Relaxed structures: Fd-3m Pd13Te3(100) on Fd-3m TiW(100) [bcc (100)]

1 cell of Pd13Te3(100) on 4 of TiW(100), with [01-1] along [011]; the film is strained by −0.5% and −0.5% in the plane and +1.0% along its normal. The learned potential PET-MAD placed the film on the substrate, for up to three pairs of terminations. DFT then relaxed up to 6 Å on each side of the interface, with the rest of the substrate held and the rest of the film rigid, and the same atoms of each slab alone.

The interface (52 Pd, 12 Te, 32 Ti and 32 W atoms), relaxed in r2SCAN+rVV10:
128
Lattice="8.9677 0 0 0 8.9677 0 0 0 38.4" pbc="T T F"
Ti 2.248 0.001 7.319
Ti 6.732 0.001 7.319
Ti 2.248 4.485 7.319
Ti 6.732 4.485 7.319
W 4.483 2.241 7.568
W 8.967 2.241 7.568
W 4.483 6.725 7.568
W 8.967 6.725 7.568
Ti 2.242 2.241 8.899
Ti 6.726 2.241 8.899
W 0 4.483 8.918
W 4.484 4.483 8.918
Ti 2.242 6.724 8.899
Ti 6.726 6.724 8.899
W 0 8.966 8.918
W 4.484 8.966 8.918
W 2.242 -0.001 10.528
W 6.726 -0.001 10.528
Ti 4.481 2.242 10.489
Ti 8.965 2.242 10.489
W 2.242 4.483 10.528
W 6.726 4.483 10.528
Ti 4.481 6.726 10.489
Ti 8.965 6.726 10.489
Ti 0 0 12.097
Ti 4.484 0 12.097
W 2.242 2.242 12.097
W 6.726 2.242 12.097
Ti 0 4.484 12.097
Ti 4.484 4.484 12.097
W 2.242 6.726 12.097
W 6.726 6.726 12.097
W 0 2.243 13.646
W 4.484 2.243 13.639
Ti 2.243 4.492 13.65
Ti 6.724 4.491 13.65
W 0 6.727 13.661
W 4.484 6.727 13.658
Ti 2.243 8.962 13.65
Ti 6.724 8.962 13.65
Ti 2.234 2.245 15.277
Ti 6.734 2.244 15.277
W 0 4.502 15.258
W 4.484 4.495 15.254
Ti 2.22 6.729 15.299
Ti 6.748 6.728 15.299
W 0 8.954 15.258
W 4.484 8.962 15.253
Ti 0 2.245 16.805
Ti 4.484 2.245 16.801
W 2.246 4.5 16.817
W 6.722 4.499 16.817
Ti 4.484 6.729 16.819
W 2.246 8.959 16.817
W 6.722 8.958 16.817
Ti 0 6.729 16.914
W 2.247 2.247 18.236
W 6.721 2.244 18.237
W 2.274 6.73 18.359
W 6.694 6.729 18.359
Ti 4.484 0.017 18.457
Ti 0 0.084 18.451
Ti 0 4.407 18.451
Ti 4.483 4.474 18.456
Pd 2.305 0.077 19.838
Pd 6.661 0.072 19.84
Pd 4.484 2.246 19.85
Pd 2.306 4.419 19.84
Pd 6.66 4.416 19.838
Pd 4.484 6.729 19.779
Pd 0.001 2.246 19.863
Te 0 6.73 19.977
Pd 8.964 4.607 21.401
Pd 0.002 8.854 21.401
Pd 2.251 6.735 21.467
Pd 6.716 6.725 21.468
Te 2.264 2.248 21.58
Te 6.704 2.244 21.579
Pd 4.485 4.618 21.589
Pd 4.482 8.843 21.588
Pd 4.484 2.247 23.01
Pd 2.12 0.104 23.143
Pd 6.847 0.094 23.135
Pd -0.001 2.248 23.143
Pd 2.119 4.4 23.135
Pd 6.846 4.387 23.145
Te 4.483 6.731 23.062
Pd 0 6.731 23.294
Pd 2.444 6.735 24.595
Pd 6.523 6.726 24.595
Te 0.001 4.502 24.743
Pd 4.484 4.51 24.705
Pd 4.482 8.952 24.705
Te 8.965 8.961 24.743
Pd 6.545 2.232 24.864
Pd 2.42 2.26 24.861
Pd 8.967 2.249 26.183
Te 4.481 2.248 26.337
Pd 2.13 4.606 26.335
Pd 6.841 4.6 26.338
Pd 0 6.733 26.336
Pd 2.125 8.862 26.336
Pd 6.837 8.855 26.335
Pd 4.484 6.732 26.453
Pd 4.482 0.166 27.781
Pd 4.486 4.332 27.781
Pd 6.745 2.244 27.921
Pd 2.224 2.25 27.921
Te 2.285 6.733 27.928
Te 6.68 6.729 27.929
Pd 8.964 0.287 28.083
Pd 0 4.2 28.084
Pd 8.966 6.726 29.221
Pd 2.386 4.6 29.518
Pd 6.583 4.596 29.523
Pd 2.385 8.866 29.522
Pd 6.575 8.856 29.523
Pd 4.488 2.254 29.567
Pd 4.483 6.736 29.641
Te 0.001 2.241 29.778
Pd 8.964 8.865 30.949
Pd 6.767 2.239 30.987
Pd 2.21 2.251 30.986
Pd 0.003 4.583 30.951
Te 4.479 0.116 31.129
Te 4.481 4.401 31.124
Pd 1.853 6.729 31.149
Pd 7.124 6.724 31.157

The strained slab of Fd-3m Pd13Te3(100) alone (52 Pd and 12 Te atoms), relaxed in r2SCAN+rVV10:
64
Lattice="8.9677 0 0 0 8.9677 0 0 0 25.6" pbc="T T F"
Te 8.961 6.736 7.197
Pd 2.372 0.101 7.348
Pd 6.591 0.081 7.349
Pd 4.483 2.252 7.33
Pd 6.594 4.394 7.349
Pd 4.481 6.736 7.261
Pd 0 2.25 7.444
Pd 2.377 4.41 7.351
Te 6.69 2.238 8.709
Te 2.277 2.255 8.711
Pd 8.967 4.689 8.689
Pd 0 8.78 8.693
Pd 2.181 6.74 8.79
Pd 6.781 6.722 8.793
Pd 4.487 4.66 8.983
Pd 4.48 8.812 8.983
Pd 4.484 2.251 10.302
Pd 2.116 0.124 10.406
Pd 6.849 0.108 10.401
Pd 0 2.25 10.396
Pd 2.117 4.389 10.4
Pd 6.85 4.37 10.405
Te 4.48 6.735 10.428
Pd 8.966 6.732 10.58
Pd 2.409 6.738 11.884
Pd 6.554 6.726 11.882
Pd 4.481 0.004 11.993
Te 8.965 0.026 12.013
Te 0 4.473 12.013
Pd 4.485 4.496 11.994
Pd 6.545 2.234 12.136
Pd 2.419 2.262 12.133
Pd 8.966 2.251 13.455
Te 4.48 2.25 13.609
Pd 2.129 4.608 13.607
Pd 6.84 4.602 13.61
Pd 8.967 6.735 13.608
Pd 2.124 8.864 13.608
Pd 6.836 8.857 13.607
Pd 4.483 6.734 13.725
Pd 4.481 0.168 15.053
Pd 4.485 4.334 15.053
Pd 6.745 2.247 15.193
Pd 2.223 2.252 15.193
Te 2.284 6.736 15.2
Te 6.679 6.731 15.201
Pd 8.963 0.289 15.355
Pd 0 4.202 15.356
Pd 8.966 6.728 16.493
Pd 4.487 2.256 16.839
Pd 2.386 4.603 16.79
Pd 6.582 4.599 16.794
Pd 2.384 8.868 16.794
Pd 6.574 8.858 16.796
Pd 4.482 6.739 16.913
Te 0 2.243 17.05
Pd 0.003 4.585 18.223
Pd 8.963 8.867 18.221
Pd 6.766 2.241 18.259
Pd 2.209 2.253 18.258
Te 4.478 0.118 18.401
Te 4.48 4.403 18.396
Pd 1.852 6.731 18.421
Pd 7.123 6.726 18.429

The interface (52 Pd, 12 Te, 32 Ti and 32 W atoms), relaxed in r2SCAN+rVV10:
128
Lattice="8.9677 0 0 0 8.9677 0 0 0 38.4" pbc="T T F"
Ti 2.248 0.001 6.766
Ti 6.732 0.001 6.766
Ti 2.248 4.485 6.766
Ti 6.732 4.485 6.766
W 4.483 2.241 7.015
W 8.967 2.241 7.015
W 4.483 6.725 7.015
W 8.967 6.725 7.015
Ti 2.242 2.241 8.346
Ti 6.726 2.241 8.346
Ti 2.242 6.724 8.346
Ti 6.726 6.724 8.346
W 0 4.483 8.365
W 4.484 4.483 8.365
W 0 8.966 8.365
W 4.484 8.966 8.365
Ti 4.481 2.242 9.936
Ti 8.965 2.242 9.936
Ti 4.481 6.726 9.936
Ti 8.965 6.726 9.936
W 2.242 -0.001 9.975
W 6.726 -0.001 9.975
W 2.242 4.483 9.975
W 6.726 4.483 9.975
Ti 0 0 11.544
Ti 4.484 0 11.544
W 2.242 2.242 11.544
W 6.726 2.242 11.544
Ti 0 4.484 11.544
Ti 4.484 4.484 11.544
W 2.242 6.726 11.544
W 6.726 6.726 11.544
Ti 2.246 0 13.105
W 4.484 2.241 13.091
W 8.964 2.242 13.096
Ti 2.246 4.5 13.118
Ti 6.719 4.487 13.113
W 4.484 6.724 13.113
W 8.963 6.728 13.101
Ti 6.72 8.955 13.116
W 0.003 0.006 14.691
Ti 2.235 2.239 14.701
Ti 6.727 2.241 14.714
W 4.491 4.505 14.719
W 8.954 4.49 14.697
Ti 6.689 6.707 14.749
Ti 2.27 6.759 14.748
W 4.477 8.946 14.712
Ti 4.49 2.235 16.21
W 2.238 4.523 16.237
Ti 8.952 6.745 16.228
W 2.228 0.013 16.284
Ti 8.946 2.248 16.275
W 6.733 4.467 16.302
W 6.72 8.94 16.266
Ti 4.484 6.716 16.428
W 2.222 2.309 17.618
W 6.701 2.163 17.711
W 6.808 6.722 17.741
W 2.129 6.794 17.73
Ti 4.586 0.282 18.048
Ti 0.153 4.657 17.995
Ti 8.842 8.808 18.041
Ti 4.382 4.108 18.066
Pd 8.877 2.214 19.152
Pd 6.848 4.382 19.168
Pd 2.252 0.176 19.264
Te 4.444 6.615 19.32
Te 2.452 2.835 20.319
Pd 2.01 6.695 20.399
Pd 6.461 1.993 20.453
Pd 0.231 4.667 20.533
Pd 6.952 6.789 20.495
Pd 8.878 8.742 20.548
Pd 4.648 8.867 20.604
Pd 4.634 4.385 20.754
Pd 0.361 2.197 21.909
Pd 4.205 2.093 22.073
Te 6.956 4.423 22.089
Pd 2.254 8.902 22.144
Te 6.795 8.921 22.225
Pd 2.313 4.521 22.338
Pd 0.144 6.711 22.346
Pd 4.277 6.688 22.308
Pd 6.691 6.635 23.598
Pd 6.753 2.229 23.693
Pd 4.624 0.066 23.786
Pd 8.913 0.147 23.772
Pd 4.702 4.304 23.767
Pd 8.923 4.301 23.823
Te 2.238 6.738 23.8
Pd 2.261 2.194 23.949
Pd 2.292 4.633 25.247
Pd 2.264 8.759 25.245
Te 0.039 2.211 25.38
Te 4.523 2.212 25.381
Pd 0.037 6.695 25.381
Pd 4.521 6.697 25.38
Pd 6.776 4.633 25.514
Pd 6.748 8.758 25.517
Pd 6.77 2.215 26.758
Pd 2.298 2.205 26.935
Te 6.759 6.699 26.926
Pd 0.138 0.17 27.041
Pd 4.381 0.161 27.004
Pd 4.41 4.281 27.013
Pd 0.195 4.236 27.076
Pd 2.262 6.645 27.098
Pd 4.672 6.73 28.399
Pd 8.81 6.675 28.391
Pd 6.723 8.861 28.431
Pd 6.757 4.549 28.47
Te 2.27 8.868 28.58
Te 2.355 4.395 28.686
Pd 5.135 2.192 28.868
Pd 8.288 2.156 29.004
Pd 1.957 2.111 29.892
Pd 2.256 6.664 30.083
Pd 0.135 8.788 30.119
Pd 4.346 8.798 30.067
Pd 0 4.536 30.163
Pd 4.566 4.751 30.171
Pd 6.723 6.869 30.307
Te 6.662 3.27 30.834
Pd 6.7 0.696 30.994
Pd 4.26 2.267 31.422
Pd 2.308 4.265 31.531
Te 0.01 6.685 31.658

The strained slab of Fd-3m Pd13Te3(100) alone (52 Pd and 12 Te atoms), relaxed in r2SCAN+rVV10:
64
Lattice="8.9677 0 0 0 8.9677 0 0 0 25.6" pbc="T T F"
Te 4.464 6.739 6.532
Pd 6.742 4.258 6.682
Pd 8.663 2.245 6.816
Pd 2.188 0.707 7.185
Te 2.096 3.259 7.366
Pd 0.095 4.839 7.93
Pd 2.223 6.878 7.879
Pd 4.385 4.556 7.95
Pd 6.702 6.671 8.062
Pd 4.564 8.807 8.088
Pd 8.836 8.756 8.111
Pd 6.35 2.094 8.27
Pd 3.786 2.192 9.205
Pd 0.575 2.228 9.352
Te 6.844 4.394 9.429
Te 6.752 8.857 9.567
Pd 2.236 4.566 9.721
Pd 2.212 8.869 9.743
Pd 0.168 6.71 9.818
Pd 4.318 6.653 9.777
Pd 4.606 0.171 11.11
Pd 4.689 4.231 11.066
Pd 6.736 6.645 11.065
Pd 8.858 0.169 11.164
Pd 6.761 2.192 11.192
Pd 8.859 4.282 11.177
Te 2.276 6.719 11.256
Pd 2.256 2.215 11.417
Pd 2.277 4.633 12.667
Pd 2.25 8.759 12.665
Te 0.024 2.211 12.8
Te 4.508 2.212 12.801
Pd 0.022 6.696 12.801
Pd 4.506 6.697 12.8
Pd 6.761 4.633 12.934
Pd 6.733 8.758 12.937
Pd 6.755 2.215 14.178
Te 6.744 6.699 14.347
Pd 4.367 0.161 14.424
Pd 2.284 2.206 14.355
Pd 4.395 4.282 14.433
Pd 0.123 0.17 14.461
Pd 0.18 4.237 14.496
Pd 2.248 6.645 14.518
Pd 4.657 6.731 15.819
Pd 8.795 6.676 15.811
Pd 6.742 4.55 15.89
Pd 6.709 8.861 15.851
Te 2.255 8.868 16
Te 2.34 4.395 16.106
Pd 5.12 2.193 16.288
Pd 8.273 2.156 16.424
Pd 1.943 2.112 17.312
Pd 2.241 6.665 17.503
Pd 0.121 8.788 17.54
Pd 4.331 8.798 17.487
Pd 8.953 4.537 17.583
Pd 4.551 4.751 17.591
Pd 6.709 6.869 17.727
Te 6.647 3.271 18.254
Pd 6.686 0.697 18.415
Pd 4.245 2.267 18.842
Pd 2.293 4.266 18.951
Te 8.963 6.686 19.078

The interface (52 Pd, 12 Te, 32 Ti and 32 W atoms), relaxed in r2SCAN+rVV10:
128
Lattice="8.9677 0 0 0 8.9677 0 0 0 38.4" pbc="T T F"
Ti 2.248 0.001 6.793
Ti 6.732 0.001 6.793
Ti 2.248 4.485 6.793
Ti 6.732 4.485 6.793
W 4.483 2.241 7.042
W 8.967 2.241 7.042
W 4.483 6.725 7.042
W 8.967 6.725 7.042
Ti 2.242 2.241 8.373
Ti 6.726 2.241 8.373
W 0 4.483 8.392
W 4.484 4.483 8.392
Ti 2.242 6.724 8.373
Ti 6.726 6.724 8.373
W 0 8.966 8.392
W 4.484 8.966 8.392
W 2.242 -0.001 10.002
W 6.726 -0.001 10.002
Ti 4.481 2.242 9.963
Ti 8.965 2.242 9.963
W 2.242 4.483 10.002
W 6.726 4.483 10.002
Ti 4.481 6.726 9.963
Ti 8.965 6.726 9.963
Ti 0 0 11.571
Ti 4.484 0 11.571
W 2.242 2.242 11.571
W 6.726 2.242 11.571
Ti 0 4.484 11.571
Ti 4.484 4.484 11.571
W 2.242 6.726 11.571
W 6.726 6.726 11.571
W 0 2.242 13.127
W 4.484 2.242 13.113
Ti 2.232 4.49 13.127
Ti 6.736 4.49 13.128
W 0 6.729 13.141
W 4.484 6.726 13.121
Ti 2.238 8.961 13.142
Ti 6.73 8.961 13.142
W 4.484 0.009 14.706
Ti 2.247 2.24 14.737
Ti 6.722 2.24 14.738
W 4.484 4.481 14.732
W 0 8.949 14.725
W -0.001 4.505 14.771
Ti 2.209 6.725 14.776
Ti 6.759 6.725 14.776
Ti 8.967 2.209 16.247
Ti 4.484 2.208 16.305
W 2.243 4.486 16.301
W 6.725 4.487 16.302
Ti 4.485 6.761 16.25
W 2.245 8.964 16.302
W 6.722 8.963 16.304
Ti 8.966 6.767 16.463
W 2.248 2.178 17.743
W 6.716 2.178 17.744
W 2.344 6.78 17.758
W 6.624 6.782 17.765
Ti 4.483 4.591 17.853
Ti -0.001 4.156 17.997
Ti 4.481 8.857 18.06
Ti 0 0.39 18.172
Pd 4.481 2.271 19.21
Pd 2.373 4.453 19.262
Pd 6.595 4.452 19.262
Te 0.004 6.61 19.363
Pd 1.915 1.93 20.349
Pd 7.048 1.927 20.349
Pd 0 4.055 20.493
Pd 2.382 7.015 20.474
Pd 6.605 7.01 20.489
Pd 4.504 8.863 20.524
Pd 0.004 8.903 20.709
Te 4.483 4.663 20.943
Pd 4.47 2.312 21.984
Pd 2.162 4.382 22.15
Pd 6.809 4.407 22.144
Pd 0.012 6.382 22.192
Pd 4.488 6.769 22.241
Te 2.276 0.053 22.271
Te 6.717 0.062 22.286
Pd 8.966 2.238 22.41
Pd 0.012 8.795 23.675
Pd 6.564 2.167 23.848
Te 0 4.4 23.828
Pd 2.302 6.786 23.818
Pd 6.676 6.803 23.816
Pd 4.489 0.011 23.893
Pd 2.393 2.14 23.86
Pd 4.487 4.492 23.928
Pd 2.065 4.453 25.296
Pd 6.907 4.481 25.298
Pd 0.002 2.225 25.433
Te 4.485 2.227 25.431
Pd 0.003 6.71 25.432
Te 4.486 6.712 25.432
Pd 2.064 8.937 25.568
Pd 6.907 8.964 25.565
Pd 4.483 0.056 26.844
Pd 2.325 2.343 27.014
Pd 6.641 2.364 27.015
Pd 4.491 4.465 26.973
Te 0 8.882 27.045
Pd 0.009 4.338 27.136
Pd 2.446 6.59 27.078
Pd 6.525 6.614 27.073
Pd 0.002 6.69 28.393
Pd 2.198 0.001 28.593
Pd 6.774 0.016 28.583
Pd 8.966 1.946 28.563
Pd 4.48 2.214 28.697
Te 2.236 4.445 28.685
Te 6.753 4.475 28.672
Pd 4.489 7.466 28.977
Pd 4.493 4.865 29.916
Pd 0.007 4.317 30.141
Pd 2.122 6.573 30.138
Pd 6.849 6.585 30.143
Pd 2.189 2.353 30.25
Pd 6.757 2.389 30.227
Pd 8.963 8.552 30.239
Te 4.433 0.551 30.611
Te 8.941 1.769 31.639
Pd 4.482 7.08 31.622
Pd 2.216 8.864 31.619
Pd 6.699 8.907 31.558

The strained slab of Fd-3m Pd13Te3(100) alone (52 Pd and 12 Te atoms), relaxed in r2SCAN+rVV10:
64
Lattice="8.9677 0 0 0 8.9677 0 0 0 25.6" pbc="T T F"
Pd 4.476 2.546 6.646
Pd 2.23 4.346 6.629
Te 8.953 6.25 6.569
Pd 6.702 4.39 6.653
Te 4.455 4.901 7.697
Pd 8.957 4.101 8.009
Pd 2.184 6.768 7.982
Pd 6.778 6.801 8.011
Pd 2.09 2.067 8.102
Pd 6.867 2.094 8.092
Pd 0.01 8.752 8.064
Pd 4.498 0.308 8.294
Pd 4.478 2.856 9.342
Pd 4.478 6.638 9.522
Te 2.22 8.882 9.502
Te 6.776 8.922 9.513
Pd 2.202 4.45 9.654
Pd 6.752 4.469 9.658
Pd 0.003 6.381 9.698
Pd 8.963 2.19 9.834
Pd 0.01 8.8 11.083
Pd 2.434 2.05 11.155
Pd 6.526 2.08 11.159
Te 8.963 4.351 11.21
Pd 2.334 6.804 11.219
Pd 6.632 6.826 11.21
Pd 4.49 8.889 11.228
Pd 4.481 4.518 11.386
Pd 2.063 4.423 12.671
Pd 6.904 4.451 12.674
Te 4.482 2.198 12.806
Pd 8.967 2.196 12.808
Pd 0.001 6.68 12.807
Te 4.484 6.682 12.807
Pd 2.062 8.907 12.944
Pd 6.904 8.935 12.941
Pd 4.481 0.026 14.22
Pd 4.489 4.436 14.349
Pd 2.322 2.314 14.39
Pd 6.639 2.335 14.391
Pd 6.522 6.584 14.448
Te 8.965 8.852 14.42
Pd 0.006 4.308 14.512
Pd 2.444 6.56 14.453
Pd 0 6.661 15.768
Pd 8.963 1.916 15.939
Te 6.75 4.445 16.047
Pd 2.196 8.939 15.968
Pd 6.771 8.954 15.959
Pd 4.477 2.184 16.073
Te 2.233 4.415 16.06
Pd 4.487 7.437 16.352
Pd 4.491 4.835 17.291
Pd 0.005 4.288 17.517
Pd 2.12 6.543 17.514
Pd 6.846 6.556 17.518
Pd 2.187 2.324 17.625
Pd 6.755 2.359 17.602
Pd 8.961 8.523 17.614
Te 4.431 0.521 17.986
Pd 6.697 8.877 18.933
Te 8.938 1.739 19.015
Pd 4.479 7.05 18.998
Pd 2.213 8.834 18.995
